Relaxed surfaces of Dy3U2Ru4 (I4/mmm)

Miller indices refer to the conventional cell with roughly a = 3.4 Å, c = 30.3 Å. A slab's termination, or an adsorbate's site, needn't be the most stable one. Unless it was free, the lattice is the bulk crystal's, which may come from another functional.

A (001) slab (3 Dy, 4 Ru and 2 U atoms, net moment 0.9 μB), relaxed in RPBE with the first 5 atoms held:
9
Lattice="3.4209 0 0 0 3.4209 0 0 0 28.9027" pbc="T T F"
Ru 0 0 6.583
U 1.71 1.71 7.777
U 0 0 9.625
Ru 1.71 1.71 10.98
Dy 0 0 13.163
Ru 1.71 1.71 14.797
Dy 0 0 16.561
Ru 1.71 1.71 18.396
Dy 0 0 19.924

A (001) slab with H added as an adsorbate (12 Dy, 1 H, 16 Ru and 8 U atoms, net moment 3.7 μB), relaxed in RPBE with the first 20 atoms held:
37
Lattice="6.8417 0 0 0 6.8417 0 0 0 28.9027" pbc="T T F"
Ru 0 0 6.583
Ru 3.421 0 6.583
Ru 0 3.421 6.583
Ru 3.421 3.421 6.583
U 1.71 1.71 7.777
U 5.131 1.71 7.777
U 1.71 5.131 7.777
U 5.131 5.131 7.777
U 0 0 9.625
U 3.421 0 9.625
U 0 3.421 9.625
U 3.421 3.421 9.625
Ru 1.71 1.71 10.98
Ru 5.131 1.71 10.98
Ru 1.71 5.131 10.98
Ru 5.131 5.131 10.98
Dy 0 0 13.163
Dy 3.421 0 13.163
Dy 0 3.421 13.163
Dy 3.421 3.421 13.163
Ru 1.71 1.71 14.817
Ru 5.131 1.71 14.795
Ru 1.71 5.131 14.795
Ru 5.131 5.131 14.799
Dy 3.422 3.422 16.544
Dy 6.84 3.422 16.544
Dy 3.422 6.84 16.544
Dy 6.84 6.84 16.544
Ru 1.71 1.71 18.413
Ru 5.131 1.71 18.404
Ru 1.71 5.131 18.404
Ru 5.131 5.131 18.384
Dy 3.443 3.443 19.921
Dy 6.819 3.443 19.921
Dy 3.443 6.819 19.921
Dy 6.819 6.819 19.921
H 1.71 1.71 20.189

A (001) slab with CO added as an adsorbate (1 C, 12 Dy, 1 O, 16 Ru and 8 U atoms, net moment 3.6 μB), relaxed in RPBE with the first 20 atoms held:
38
Lattice="6.8417 0 0 0 6.8417 0 0 0 28.9027" pbc="T T F"
Ru 0 0 6.583
Ru 3.421 0 6.583
Ru 0 3.421 6.583
Ru 3.421 3.421 6.583
U 1.71 1.71 7.777
U 5.131 1.71 7.777
U 1.71 5.131 7.777
U 5.131 5.131 7.777
U 0 0 9.625
U 3.421 0 9.625
U 0 3.421 9.625
U 3.421 3.421 9.625
Ru 1.71 1.71 10.98
Ru 5.131 1.71 10.98
Ru 1.71 5.131 10.98
Ru 5.131 5.131 10.98
Dy 0 0 13.163
Dy 3.421 0 13.163
Dy 0 3.421 13.163
Dy 3.421 3.421 13.163
Ru 1.711 1.71 14.808
Ru 5.129 1.71 14.784
Ru 1.71 5.131 14.787
Ru 5.134 5.131 14.8
Dy 3.423 3.428 16.541
Dy 3.423 6.834 16.541
Dy 6.836 3.423 16.56
Dy 6.836 6.839 16.56
Ru 5.115 5.131 18.343
Ru 1.664 1.71 18.442
Ru 5.12 1.71 18.384
Ru 1.695 5.131 18.375
Dy 3.452 3.44 19.938
Dy 3.452 6.822 19.938
Dy 6.791 0.007 20
Dy 6.791 3.414 20
C 1.847 1.71 20.516
O 0.783 1.71 21.369
